Relaxed point defects in SnGeTe2 (Pm)

Each is one defect in a periodic cell, named by the atoms that it adds and removes. Nearby atoms may have rearranged, and its site needn't be the most stable one. Unless it was free, the lattice is the bulk crystal's, which may come from another functional.

One interstitial C atom (CGe12Sn12Te24), loosely relaxed in r2SCAN+rVV10:
49
Lattice="4.7616 -8.6398 -6.2133 4.7616 8.6398 -6.2133 3.9105 0 12.4682" pbc="T T T"
Te 9.563 -0.043 -9.424
Ge 7.122 -2.414 -9.279
Te 7.049 2.243 -6.598
Te 7.021 -2.076 -6.354
Sn 9.178 0.024 -6.225
Te 4.822 -4.158 -3.212
Te 4.717 0.174 -3.173
Te 9.1 0.209 -3.202
Ge 6.874 -6.779 -3.069
Te 9.069 -4.285 -3.143
Ge 6.881 -2.301 -3.128
Te 4.551 4.451 -3.139
Ge 2.602 -1.973 -2.953
Ge 2.312 2.02 -2.952
Ge 6.817 2.061 -3.017
Ge 6.771 6.548 -2.953
Te 6.778 -2.063 -0.259
Te 6.755 2.222 -0.265
Te 11.293 2.19 -0.254
Sn 8.908 4.293 -0.275
Sn 4.491 -4.356 -0.15
Te 2.302 -2.167 -0.241
Te 6.752 -6.516 -0.119
Sn 4.454 4.356 -0.073
Te 6.738 6.498 -0.071
Sn 8.835 -4.338 0.021
Sn 8.932 0.045 -0.005
Te 2.257 2.134 -0.001
Te 11.125 -2.151 0.095
Sn 4.48 -0.019 0.098
Te 9.557 4.437 2.673
Te 4.573 -4.285 2.905
Te 8.816 0.39 3.025
Ge 11.034 2.036 3.042
Ge 6.395 -6.569 3.059
Te 8.906 -4.251 3.064
Ge 6.565 -2.343 3.142
Te 4.268 -0.04 3.106
Ge 6.637 5.881 3.53
Ge 6.775 2.549 3.595
C 7.857 4.236 3.93
Te 6.535 -2.149 5.924
Sn 8.585 4.281 6.106
Sn 8.69 -4.337 6.219
Sn 4.203 -0.055 6.191
Sn 8.663 -0.004 6.212
Sn 8.617 8.589 6.166
Te 6.38 2.201 6.36
Te 4.235 0.009 9.264

One interstitial C atom (CGe12Sn12Te24, charge -2), loosely relaxed in r2SCAN+rVV10:
49
Lattice="4.7616 -8.6398 -6.2133 4.7616 8.6398 -6.2133 3.9105 0 12.4682" pbc="T T T"
Te 9.551 -0.047 -9.367
Ge 7.169 2.019 -9.357
Ge 7.126 -2.406 -9.276
Te 7.05 2.251 -6.538
Te 7.01 -2.116 -6.304
Sn 9.162 -0.001 -6.222
Te 4.802 -4.151 -3.238
Te 4.751 0.183 -3.157
Te 9.092 0.191 -3.163
Te 9.014 -4.276 -3.109
Ge 6.845 -2.291 -3.069
Te 4.485 4.401 -3.119
Ge 6.851 -6.752 -3.01
Ge 2.371 2.12 -2.983
Ge 6.828 6.578 -2.955
Ge 2.559 -1.965 -2.931
Ge 6.853 2.049 -2.941
Sn 8.952 4.286 -0.271
Te 6.767 -6.517 -0.153
Te 2.324 -2.15 -0.205
Te 6.759 -2.08 -0.178
Te 6.767 2.238 -0.162
Te 11.268 2.158 -0.221
Sn 4.521 -4.358 -0.147
Te 2.274 2.187 -0.109
Sn 4.465 4.357 -0.108
Te 6.762 6.497 -0.118
Sn 8.879 -4.344 -0.018
Sn 8.934 0.015 0.023
Te 11.153 -2.115 0.066
Sn 4.461 0.001 0.083
Te 9.605 4.434 2.653
Te 4.563 -4.29 2.887
Te 8.887 0.35 3.04
Ge 6.424 -6.635 3.14
Te 8.891 -4.24 3.059
Ge 6.546 -2.372 3.127
Te 4.208 -0.069 3.115
Ge 6.751 2.558 3.422
Ge 6.619 5.886 3.441
C 7.804 4.247 3.783
Te 6.546 -2.13 5.929
Sn 8.483 4.297 5.981
Sn 8.696 -4.344 6.194
Sn 4.211 -0.062 6.236
Sn 8.69 0.019 6.216
Sn 8.656 8.604 6.172
Te 6.36 2.161 6.272
Te 4.184 0.027 9.315

One interstitial C atom (CGe12Sn12Te24, charge -1, atomic moments summing to 0.6 μB), loosely relaxed in r2SCAN+rVV10:
49
Lattice="4.7616 -8.6398 -6.2133 4.7616 8.6398 -6.2133 3.9105 0 12.4682" pbc="T T T"
Te 9.559 -0.042 -9.405
Ge 7.122 -2.4 -9.272
Te 7.046 2.247 -6.584
Te 7.011 -2.098 -6.312
Sn 9.16 0.011 -6.224
Te 4.818 -4.156 -3.228
Te 4.736 0.18 -3.17
Te 9.099 0.205 -3.194
Ge 6.88 -6.782 -3.055
Te 9.057 -4.274 -3.117
Ge 6.863 -2.296 -3.11
Te 4.534 4.451 -3.108
Ge 2.592 -1.981 -2.96
Ge 2.318 2.042 -2.956
Ge 6.83 2.059 -2.999
Ge 6.755 6.543 -2.936
Sn 8.922 4.293 -0.279
Sn 4.504 -4.361 -0.155
Te 2.318 -2.161 -0.241
Te 6.764 -2.075 -0.218
Te 6.76 2.23 -0.238
Te 11.269 2.177 -0.245
Te 6.76 -6.521 -0.136
Sn 4.455 4.353 -0.078
Te 6.74 6.501 -0.078
Sn 8.847 -4.347 0.009
Sn 8.928 0.026 0.011
Te 2.262 2.155 -0.041
Te 11.14 -2.14 0.102
Sn 4.473 -0.011 0.097
Te 9.578 4.435 2.656
Te 4.577 -4.285 2.886
Te 8.856 0.369 3.026
Ge 6.386 -6.581 3.073
Te 8.909 -4.241 3.063
Ge 6.565 -2.36 3.131
Te 4.254 -0.047 3.105
Ge 11.053 2.027 3.055
Ge 6.768 2.567 3.535
Ge 6.641 5.887 3.513
C 7.851 4.249 3.886
Te 6.537 -2.142 5.926
Sn 8.558 4.293 6.067
Sn 8.682 -4.345 6.207
Sn 4.206 -0.055 6.199
Sn 8.673 0.002 6.218
Sn 8.625 8.597 6.163
Te 6.376 2.185 6.324
Te 4.224 0.02 9.279

One interstitial C atom (CGe12Sn12Te24, charge +1, atomic moments summing to 0.6 μB), loosely relaxed in r2SCAN+rVV10:
49
Lattice="4.7616 -8.6398 -6.2133 4.7616 8.6398 -6.2133 3.9105 0 12.4682" pbc="T T T"
Te 9.558 0.053 -9.363
Te 7.04 2.282 -6.443
Te 7.076 -2.102 -6.239
Sn 9.161 0.095 -6.168
Sn 4.989 4.64 -5.943
Te 4.801 -4.288 -3.169
Te 4.751 0.011 -3.229
Te 9.097 0.179 -3.172
Ge 6.726 -2.268 -3.07
Ge 6.776 1.962 -3.064
Te 4.614 4.422 -2.985
Ge 6.715 -6.538 -2.906
Ge 6.613 6.463 -2.896
Te 2.417 -2.081 -0.296
Te 6.815 2.246 -0.281
Te 6.826 -2.129 -0.167
Sn 4.518 -4.315 -0.073
Te 2.345 2.187 -0.14
Te 11.268 2.198 -0.112
Sn 8.936 4.335 -0.149
Te 6.842 6.597 -0.122
Te 6.8 -6.468 -0.043
Sn 4.567 0.032 -0.039
Sn 8.969 0.023 -0.007
Sn 8.919 -4.309 0.069
Sn 4.5 4.425 0.054
Te 11.21 -2.045 0.264
Ge 6.29 1.916 2.904
Te 4.524 -4.263 3.01
Te 4.418 -0.057 3
Te 8.92 0.022 3.013
Te 9.216 4.169 2.953
Te 8.919 -4.301 3.117
Te 4.404 4.273 3.092
Ge 6.284 -6.526 3.188
Ge 6.495 -2.286 3.186
Ge 10.965 1.91 3.186
Ge 10.859 -2.306 3.304
Ge 6.695 5.78 3.805
C 7.786 4.192 4.621
Te 6.746 2.415 5.563
Te 6.564 -2.101 6.006
Sn 8.652 -8.572 6.235
Sn 8.673 -4.315 6.239
Sn 8.729 0.04 6.171
Sn 4.275 0.068 6.167
Te 4.194 -0.034 9.273
Ge 6.216 -2.145 9.405
Ge 6.108 2.038 9.542

One interstitial C atom (CGe12Sn12Te24, charge +3, atomic moments summing to 0.6 μB), loosely relaxed in r2SCAN+rVV10:
49
Lattice="4.7616 -8.6398 -6.2133 4.7616 8.6398 -6.2133 3.9105 0 12.4682" pbc="T T T"
Te 9.545 0.082 -9.378
Ge 7.22 1.788 -9.231
Te 7.177 2.07 -6.458
Te 7.145 -2.209 -6.446
Sn 4.755 -4.334 -6.203
Sn 4.774 -0.075 -6.22
Sn 9.318 -0.119 -6.165
Te 4.728 -4.25 -3.189
Te 4.761 -0.031 -3.197
Te 4.84 4.277 -3.24
Te 9.308 0.115 -3.139
Ge 6.668 -6.47 -2.989
Ge 6.646 -2.184 -3.007
Ge 6.673 2.018 -2.987
Ge 2.291 2.257 -2.955
Ge 6.752 6.282 -2.931
Te 6.813 -6.497 -0.196
Te 2.318 -2.165 -0.222
Te 6.836 -2.187 -0.201
Te 6.865 2.105 -0.22
Te 2.362 2.171 -0.202
Te 11.309 2.17 -0.171
Sn 4.471 -4.388 -0.052
Te 11.371 -2.127 -0.068
Sn 4.508 4.232 -0.108
Sn 9.036 4.191 -0.092
Te 6.864 6.319 -0.085
Sn 8.989 -4.365 -0.028
Sn 4.505 -0.081 -0.021
Sn 8.955 -0.078 0.053
Sn 0.086 0.014 0.052
C 6.776 5.498 2.412
Te 4.968 4.364 2.847
Te 8.694 4.48 2.931
Te 9.004 -4.316 3.006
Te 4.422 -4.233 3.021
Te 4.504 0.035 3.013
Te 9.063 -0.051 3.08
Ge 10.904 -2.255 3.249
Ge 6.375 -2.186 3.214
Ge 6.543 1.933 3.196
Ge 6.381 -6.389 3.259
Ge 6.734 7.147 3.542
Te 6.531 -2.171 6.007
Te 6.568 2.106 6.008
Sn 4.199 -0.062 6.183
Sn 8.701 4.221 6.17
Te 4.194 0.057 9.282
Ge 6.04 -2.191 9.447

One interstitial Mg atom (Ge12MgSn12Te24, charge +2), relaxed in r2SCAN+rVV10:
49
Lattice="4.7616 -8.6398 -6.2133 4.7616 8.6398 -6.2133 3.9105 0 12.4682" pbc="T T T"
Te 9.623 -0.006 -9.348
Ge 7.122 1.963 -9.196
Te 7.077 -2.093 -6.432
Te 7.18 2.155 -6.39
Sn 4.81 -4.338 -6.201
Sn 9.316 -0.058 -6.199
Sn 4.846 8.539 -6.153
Sn 4.822 0.05 -6.144
Te 4.769 -4.229 -3.171
Te 9.007 -4.086 -3.172
Te 4.694 0.15 -3.154
Te 4.751 4.393 -3.225
Te 9.241 0.106 -3.122
Ge 2.421 -2.218 -2.952
Ge 6.658 -2.172 -2.967
Ge 6.619 2.19 -3.011
Ge 6.786 6.302 -2.954
Ge 6.8 -6.627 -2.944
Te 6.871 -6.49 -0.163
Te 2.433 -2.148 -0.161
Te 6.835 -2.103 -0.176
Te 2.323 2.16 -0.195
Te 6.871 2.21 -0.213
Te 11.306 -2.12 -0.105
Te 11.408 2.124 -0.146
Sn 4.29 4.326 -0.145
Sn 9.294 4.277 -0.13
Te 6.915 6.448 -0.137
Sn 4.57 -4.362 -0.024
Sn 8.971 -4.337 0.006
Sn 4.55 0.015 0.054
Sn 8.981 0.011 0.054
Mg 6.744 4.221 1.85
Te 4.532 -4.302 3.016
Te 9.259 4.3 3.033
Te 8.913 -4.242 3.065
Te 4.512 0.031 3.081
Te 8.93 0.065 3.103
Ge 6.499 -2.331 3.222
Ge 6.525 -6.602 3.269
Ge 10.831 -2.243 3.259
Ge 6.569 1.78 3.343
Ge 6.276 6.647 3.384
Te 6.621 -2.116 6.025
Te 6.575 2.185 6.038
Sn 8.737 4.317 6.146
Sn 4.266 -0.053 6.312
Te 4.172 0.012 9.322
Ge 6.092 2.017 9.491

One interstitial Mg atom (Ge12MgSn12Te24), relaxed in r2SCAN+rVV10:
49
Lattice="4.7616 -8.6398 -6.2133 4.7616 8.6398 -6.2133 3.9105 0 12.4682" pbc="T T T"
Te 9.511 0.096 -9.317
Ge 7.087 -2.22 -9.193
Ge 7.183 2.161 -9.179
Te 7.149 -2.113 -6.391
Te 7.161 2.244 -6.399
Sn 4.815 -8.586 -6.153
Sn 4.801 -4.278 -6.181
Sn 9.295 0.005 -6.184
Sn 4.836 4.37 -6.153
Sn 4.844 0.087 -6.143
Te 4.668 -4.13 -3.171
Te 9.216 -4.105 -3.17
Te 4.737 0.091 -3.122
Te 9.292 0.102 -3.133
Te 4.736 4.339 -3.147
Ge 6.653 -2.135 -3.044
Ge 6.686 2.259 -2.965
Ge 6.72 -6.543 -2.903
Ge 6.783 6.437 -2.895
Ge 2.368 -2.085 -2.836
Te 6.84 -2.13 -0.303
Te 6.972 2.337 -0.228
Te 6.846 -6.404 -0.094
Te 2.393 -2.072 -0.065
Te 11.319 -2.087 -0.099
Te 2.349 2.234 -0.074
Te 11.328 2.227 -0.134
Te 6.841 6.538 -0.069
Sn 4.555 -4.281 0.041
Sn 9.01 -4.279 0.031
Sn 9.024 0.008 0.021
Sn 4.522 4.383 0.036
Sn 4.611 0.041 0.108
Sn 9.103 4.451 0.059
Ge 6.503 0.536 2.278
Te 4.435 -4.245 3.037
Te 8.922 -4.158 3.084
Te 9.225 0.058 3.106
Te 9.045 4.364 3.062
Ge 6.444 -2.216 3.231
Ge 6.509 -6.545 3.282
Te 3.976 0.005 3.295
Ge 6.385 6.578 3.273
Mg 6.645 2.838 3.519
Te 6.615 -2.009 5.974
Sn 4.255 0.089 6.34
Te 6.582 2.226 6.251
Te 4.169 0.163 9.408
Ge 6.116 2.239 9.578

One interstitial Mg atom (Ge12MgSn12Te24, charge -2), relaxed in r2SCAN+rVV10:
49
Lattice="4.7616 -8.6398 -6.2133 4.7616 8.6398 -6.2133 3.9105 0 12.4682" pbc="T T T"
Ge 7.222 -2.141 -9.167
Te 9.323 -0.09 -9.221
Ge 7.163 1.913 -9.108
Te 6.973 -2.14 -6.354
Te 7.071 2.208 -6.323
Sn 4.867 -4.374 -6.204
Sn 4.852 0.021 -6.167
Sn 4.901 4.327 -6.158
Sn 9.272 -0.106 -5.966
Ge 6.81 6.2 -3.307
Te 4.721 -4.288 -3.141
Te 4.715 0.152 -3.106
Te 4.705 4.462 -3.14
Te 8.85 -4.475 -3.009
Ge 2.502 -2.42 -3.021
Te 8.951 0.244 -2.981
Ge 7.043 -6.636 -2.917
Ge 6.796 -2.401 -2.904
Ge 2.423 1.988 -2.773
Ge 6.775 2.053 -2.834
Te 7.427 6.606 -0.675
Te 2.431 -2.15 -0.188
Te 6.837 -6.562 -0.084
Te 6.779 -2.155 -0.1
Te 11.304 2.087 -0.102
Sn 4.604 -4.417 -0.014
Te 11.194 -2.124 -0.031
Te 2.274 2.108 0.01
Te 6.779 2.284 -0.029
Sn 9.127 4.271 -0.028
Sn 9.015 -4.326 0.112
Sn 4.58 -0.002 0.111
Sn 8.994 0.012 0.082
Sn 0.09 -0.004 0.173
Sn 4.556 4.474 0.222
Ge 5.826 6.524 1.422
Te 4.557 -4.308 3.02
Te 9.105 4.372 3.007
Te 8.925 0.108 3.148
Te 4.597 0.152 3.123
Te 8.824 -4.282 3.15
Ge 6.458 -6.601 3.312
Ge 6.67 -2.44 3.29
Ge 6.626 2.034 3.266
Mg 7.273 6.434 3.548
Te 6.608 -2.159 6.117
Te 6.614 2.312 6.063
Sn 4.491 0.119 6.378
Te 4.248 0.061 9.383

One interstitial Mg atom (Ge12MgSn12Te24, charge -1, atomic moments summing to 0.6 μB), loosely relaxed in r2SCAN+rVV10:
49
Lattice="4.7616 -8.6398 -6.2133 4.7616 8.6398 -6.2133 3.9105 0 12.4682" pbc="T T T"
Te 9.484 0.158 -9.311
Ge 7.103 -2.192 -9.202
Ge 7.224 2.121 -9.222
Te 7.132 -2.114 -6.361
Te 7.136 2.229 -6.416
Sn 4.808 -4.271 -6.206
Sn 9.305 0.014 -6.18
Sn 4.891 4.411 -6.206
Sn 4.827 0.06 -6.123
Te 4.655 -4.091 -3.185
Te 9.024 4.359 -3.172
Te 4.701 0.023 -3.11
Te 9.309 0.086 -3.137
Te 4.716 4.303 -3.147
Ge 6.641 -2.124 -3.047
Ge 6.841 2.379 -3.017
Ge 6.672 -6.483 -2.877
Ge 2.505 -1.969 -2.858
Ge 2.226 2.276 -2.881
Ge 6.784 6.352 -2.886
Te 6.857 -2.135 -0.267
Te 6.962 2.326 -0.285
Te 11.322 -2.096 -0.082
Te 2.415 -2.014 -0.099
Te 11.314 2.228 -0.107
Te 6.819 6.527 -0.065
Te 6.806 -6.381 -0.018
Sn 4.517 -4.295 0.049
Sn 9.044 -4.277 0.014
Sn 9.042 0.019 0.03
Te 2.356 2.234 -0.041
Sn 4.542 4.391 0.014
Sn 0.096 0.078 0.059
Sn 4.771 0.125 0.138
Sn 9.116 4.442 0.084
Ge 6.304 0.352 2.512
Te 8.981 -4.153 3.074
Ge 6.465 -2.193 3.076
Te 9.262 0.052 3.089
Te 8.962 4.354 3.086
Te 4.467 4.503 3.054
Ge 6.55 -6.621 3.274
Ge 6.423 6.517 3.281
Te 3.782 0.019 3.372
Mg 6.661 2.765 3.457
Te 6.585 -2.02 5.862
Te 6.576 2.224 6.238
Sn 4.287 0.106 6.337
Te 4.138 0.2 9.427

One interstitial Mg atom (Ge12MgSn12Te24, charge +1, atomic moments summing to 0.6 μB), loosely relaxed in r2SCAN+rVV10:
49
Lattice="4.7616 -8.6398 -6.2133 4.7616 8.6398 -6.2133 3.9105 0 12.4682" pbc="T T T"
Te 9.521 0.144 -9.31
Ge 7.087 -2.12 -9.17
Ge 7.219 2.177 -9.166
Te 7.145 -2.088 -6.355
Te 7.198 2.292 -6.386
Sn 4.8 -4.254 -6.174
Sn 9.293 0.032 -6.165
Sn 4.866 0.128 -6.201
Sn 4.783 4.355 -6.165
Sn 4.813 -8.576 -6.139
Te 4.681 -4.088 -3.164
Ge 6.689 -2.117 -3.082
Te 4.746 0.118 -3.128
Te 9.322 0.104 -3.118
Te 4.711 4.309 -3.144
Ge 6.666 -6.427 -2.89
Ge 2.251 2.233 -2.896
Ge 6.661 2.253 -2.949
Ge 6.794 6.433 -2.888
Ge 2.322 -2.127 -2.834
Te 6.9 -2.09 -0.339
Te 6.945 2.334 -0.184
Te 6.833 -6.364 -0.079
Te 2.393 -2.05 -0.062
Te 11.326 -2.074 -0.071
Te 11.344 2.246 -0.117
Te 2.345 2.266 -0.098
Te 6.85 6.554 -0.064
Sn 9.026 -4.26 -0.021
Sn 4.508 0.061 -0.017
Sn 9.055 0.058 0.008
Sn 4.529 4.407 0.002
Sn 4.583 -4.22 0.062
Sn 9.069 4.431 0.08
Ge 6.265 0.033 2.266
Te 4.525 4.498 3.031
Te 4.491 -4.173 3.08
Te 8.961 -4.111 3.072
Te 9.227 0.115 3.12
Te 9.002 4.347 3.094
Ge 6.564 -6.585 3.296
Mg 6.634 2.595 3.298
Ge 6.428 6.553 3.294
Ge 6.579 -2.403 3.369
Te 3.843 0.071 3.357
Te 6.61 -1.998 6.065
Te 6.6 2.226 6.106
Sn 4.231 0.101 6.365
Te 4.173 0.176 9.429

One interstitial Co atom (CoGe12Sn12Te24, charge +3, atomic moments summing to 3.3 μB), loosely relaxed in r2SCAN+rVV10:
49
Lattice="4.7616 -8.6398 -6.2133 4.7616 8.6398 -6.2133 3.9105 0 12.4682" pbc="T T T"
Te 9.557 0.018 -9.36
Ge 7.219 1.87 -9.215
Te 7.102 -2.162 -6.407
Te 7.17 2.125 -6.423
Sn 4.815 4.257 -6.284
Sn 4.766 -4.325 -6.201
Sn 9.295 -0.06 -6.172
Sn 4.785 -0.004 -6.208
Te 4.749 -4.214 -3.197
Te 4.78 0.077 -3.191
Te 4.815 4.281 -3.237
Te 9.332 0.075 -3.148
Ge 6.707 -6.574 -3.004
Ge 6.649 -2.154 -2.98
Ge 6.683 2.113 -2.997
Ge 6.808 6.215 -3.009
Te 6.851 -6.477 -0.227
Te 2.378 -2.161 -0.213
Te 6.818 -2.147 -0.177
Te 11.344 2.13 -0.169
Te 2.335 2.171 -0.238
Te 6.87 2.19 -0.178
Te 11.366 -2.124 -0.14
Sn 9.116 4.242 -0.052
Sn 4.432 4.278 -0.057
Te 6.88 6.44 -0.148
Sn 4.518 -4.363 -0.021
Sn 8.996 -4.325 0.015
Sn 4.498 -0.021 -0.004
Sn 0.091 -0.037 0.072
Sn 8.976 -0.04 0.056
Co 6.741 4.86 2.027
Te 4.493 -4.23 3.015
Te 4.475 0.081 3.024
Te 4.437 4.343 2.998
Te 9.095 4.338 3.017
Te 8.968 -4.26 3.055
Te 9.053 0.014 3.067
Ge 6.398 -2.177 3.233
Ge 6.4 2.104 3.244
Ge 6.494 -6.532 3.262
Ge 10.879 -2.2 3.273
Ge 6.61 6.819 3.384
Te 6.565 -2.119 6.036
Te 6.547 2.168 6.047
Sn 4.234 -0.009 6.239
Te 4.141 0.042 9.259
Ge 6.176 -2.198 9.434
Ge 6.086 2.18 9.468

One interstitial Co atom (CoGe12Sn12Te24, charge +1, atomic moments summing to 1.9 μB), relaxed in r2SCAN+rVV10:
49
Lattice="4.7616 -8.6398 -6.2133 4.7616 8.6398 -6.2133 3.9105 0 12.4682" pbc="T T T"
Te 9.518 0.119 -9.389
Ge 7.135 -2.365 -9.221
Te 7.139 -2.112 -6.448
Te 7.145 2.209 -6.402
Sn 4.803 -4.319 -6.225
Sn 4.846 -0.022 -6.212
Sn 9.271 0.015 -6.189
Sn 4.811 4.331 -6.213
Te 4.778 -4.24 -3.201
Te 9.142 -4.18 -3.196
Te 4.815 0.064 -3.193
Te 9.145 0.193 -3.158
Te 4.733 4.473 -3.184
Ge 6.686 -6.476 -2.99
Ge 6.684 -2.179 -2.972
Ge 6.814 2.013 -3.027
Ge 6.673 6.451 -2.965
Te 6.852 -6.427 -0.197
Te 2.361 -2.088 -0.195
Te 6.861 -2.119 -0.177
Te 11.344 -2.141 -0.245
Te 2.38 2.188 -0.181
Te 6.892 2.199 -0.183
Te 11.302 2.221 -0.183
Te 6.842 6.522 -0.164
Sn 4.522 -4.29 -0.026
Sn 9.009 -4.337 0.008
Sn 0.014 0.014 -0.012
Sn 4.55 0.012 0.015
Sn 9.014 -0.023 0.025
Sn 4.472 4.307 0.005
Sn 9.073 4.36 -0.038
Co 6.766 3.773 2.031
Te 4.477 -4.204 3.017
Te 4.6 0.026 3.037
Te 9.036 -4.28 3.05
Te 8.938 0.11 3.075
Te 9.074 4.406 3.05
Ge 6.346 -6.467 3.234
Ge 6.459 -2.235 3.233
Ge 6.41 6.287 3.163
Ge 6.659 1.787 3.34
Ge 10.95 2.052 3.272
Te 6.591 -2.111 6.048
Te 6.596 2.169 6.059
Sn 4.221 0.013 6.246
Te 4.214 0.114 9.262
Ge 6.14 -2.046 9.477
Ge 6.151 2.113 9.497

One interstitial Co atom (CoGe12Sn12Te24, charge -1), loosely relaxed in r2SCAN+rVV10:
49
Lattice="4.7616 -8.6398 -6.2133 4.7616 8.6398 -6.2133 3.9105 0 12.4682" pbc="T T T"
Te 9.567 0.042 -9.39
Ge 7.105 -2.388 -9.157
Te 7.127 2.168 -6.424
Te 7.09 -2.158 -6.339
Sn 4.772 -4.324 -6.206
Sn 4.802 0.005 -6.231
Sn 9.247 -0.032 -6.188
Sn 4.862 4.309 -6.166
Te 4.746 -4.203 -3.178
Te 4.827 0.054 -3.182
Te 9.123 0.175 -3.153
Te 4.595 4.402 -3.066
Ge 6.768 -6.636 -2.956
Ge 2.363 -2.148 -2.99
Ge 6.834 2.006 -2.974
Ge 6.814 6.537 -2.957
Ge 6.687 -2.227 -2.937
Te 6.797 -6.481 -0.163
Te 11.305 -2.21 -0.178
Te 2.38 -2.11 -0.225
Te 2.321 2.198 -0.168
Te 6.859 2.189 -0.177
Te 6.852 6.518 -0.166
Te 6.781 -2.107 -0.112
Te 11.299 2.159 -0.141
Sn 4.514 -4.341 -0.004
Sn 8.941 -4.325 0.017
Sn 8.977 -0.023 0.049
Sn 4.523 4.307 -0.029
Sn 8.997 4.293 -0.034
Sn 4.485 0.02 0.078
Te 4.501 -4.254 3.018
Te 9.183 4.344 3.006
Te 8.929 -4.247 3.107
Te 4.279 -0.045 3.081
Te 8.981 0.146 3.059
Te 4.5 4.395 3.126
Ge 6.393 -2.249 3.244
Ge 10.982 2.02 3.234
Ge 6.625 2.175 3.207
Ge 6.561 6.245 3.214
Ge 6.413 -6.595 3.261
Co 7.086 4.192 4.276
Te 6.546 -2.113 6.045
Te 6.526 2.229 6.05
Sn 4.233 -0.006 6.238
Te 4.189 0.103 9.289
Ge 6.163 2.203 9.512
Sn 3.93 -0.043 12.417

One interstitial Co atom (CoGe12Sn12Te24, atomic moments summing to 1.1 μB), loosely relaxed in r2SCAN+rVV10:
49
Lattice="4.7616 -8.6398 -6.2133 4.7616 8.6398 -6.2133 3.9105 0 12.4682" pbc="T T T"
Te 9.582 0.048 -9.402
Ge 7.07 -2.351 -9.206
Ge 7.057 2.036 -9.208
Te 7.112 -2.17 -6.41
Te 7.104 2.17 -6.398
Sn 4.765 -4.325 -6.183
Sn 4.802 -0.021 -6.242
Sn 9.254 -0.043 -6.179
Sn 4.918 4.299 -6.056
Te 4.733 -4.205 -3.171
Te 4.797 0.045 -3.195
Te 9.128 0.151 -3.164
Te 4.691 4.395 -3.148
Ge 6.765 -6.627 -2.977
Ge 2.341 -2.147 -2.973
Ge 6.803 2.007 -2.963
Ge 6.828 6.543 -2.985
Ge 6.639 -2.168 -2.947
Te 6.798 -6.486 -0.181
Te 2.337 -2.154 -0.203
Te 11.306 -2.2 -0.166
Te 2.332 2.197 -0.165
Te 6.836 2.162 -0.163
Te 11.287 2.158 -0.166
Te 6.841 6.516 -0.189
Te 6.774 -2.118 -0.148
Sn 8.989 4.29 -0.064
Sn 4.516 -4.354 -0.005
Sn 8.914 -4.33 0.045
Sn 0.02 -0.029 -0.027
Sn 8.97 -0.03 0.044
Sn 4.546 4.305 0.037
Sn 4.481 0.015 0.093
Te 4.484 -4.269 3.007
Te 9.17 4.341 2.961
Te 8.926 -4.248 3.092
Te 4.317 -0.031 3.063
Te 8.994 0.102 3.055
Te 4.582 4.384 3.089
Ge 6.384 -6.584 3.247
Ge 6.373 -2.246 3.244
Ge 6.583 6.334 3.233
Ge 6.645 2.161 3.263
Co 7.118 4.259 4.347
Te 6.531 -2.127 6.036
Te 6.526 2.205 6.076
Sn 4.23 0.002 6.263
Te 4.206 0.102 9.275
Ge 6.149 2.202 9.516

One interstitial Co atom (CoGe12Sn12Te24, charge +2, atomic moments summing to 1.2 μB), loosely relaxed in r2SCAN+rVV10:
49
Lattice="4.7616 -8.6398 -6.2133 4.7616 8.6398 -6.2133 3.9105 0 12.4682" pbc="T T T"
Te 9.544 0.106 -9.367
Ge 7.065 -2.236 -9.206
Ge 7.234 1.908 -9.24
Te 7.16 -2.191 -6.397
Te 7.198 2.136 -6.445
Sn 4.76 -8.593 -6.152
Sn 4.768 -4.331 -6.213
Sn 4.795 -0.043 -6.215
Sn 9.269 -0.034 -6.22
Sn 4.799 4.214 -6.203
Te 4.83 -4.234 -3.184
Te 4.841 0.039 -3.182
Te 9.331 0.022 -3.215
Te 4.865 4.304 -3.155
Ge 6.662 -6.436 -3.025
Ge 6.75 -2.187 -2.989
Ge 6.735 2.063 -2.964
Ge 2.287 2.202 -2.966
Ge 6.829 6.242 -3.017
Te 6.819 -6.447 -0.195
Te 6.896 -2.159 -0.194
Te 6.876 2.12 -0.171
Te 11.3 2.188 -0.195
Te 11.382 -2.174 -0.076
Te 2.304 -2.135 -0.147
Te 2.381 2.162 -0.145
Te 6.84 6.475 -0.104
Sn 4.495 -4.322 0.022
Sn 8.999 -4.347 0.013
Sn 9.028 -0.061 0.017
Sn 4.512 -0.042 -0.006
Sn 4.516 4.256 0.004
Sn 8.98 4.3 0.067
Ge 6.324 6.45 2.891
Te 9.115 0.009 3.045
Te 4.559 0.084 3.006
Te 4.591 4.367 3.031
Te 9.045 -4.273 3.052
Te 4.459 -4.181 3.082
Te 8.989 4.332 3.093
Ge 6.475 -6.558 3.234
Ge 6.405 -2.157 3.223
Ge 6.505 2.117 3.252
Co 8.313 6.719 4.112
Te 6.547 -2.144 6.024
Sn 4.184 -0.001 6.126
Te 6.567 2.135 6.072
Te 4.126 0.283 9.171
Ge 5.992 -2.177 9.499
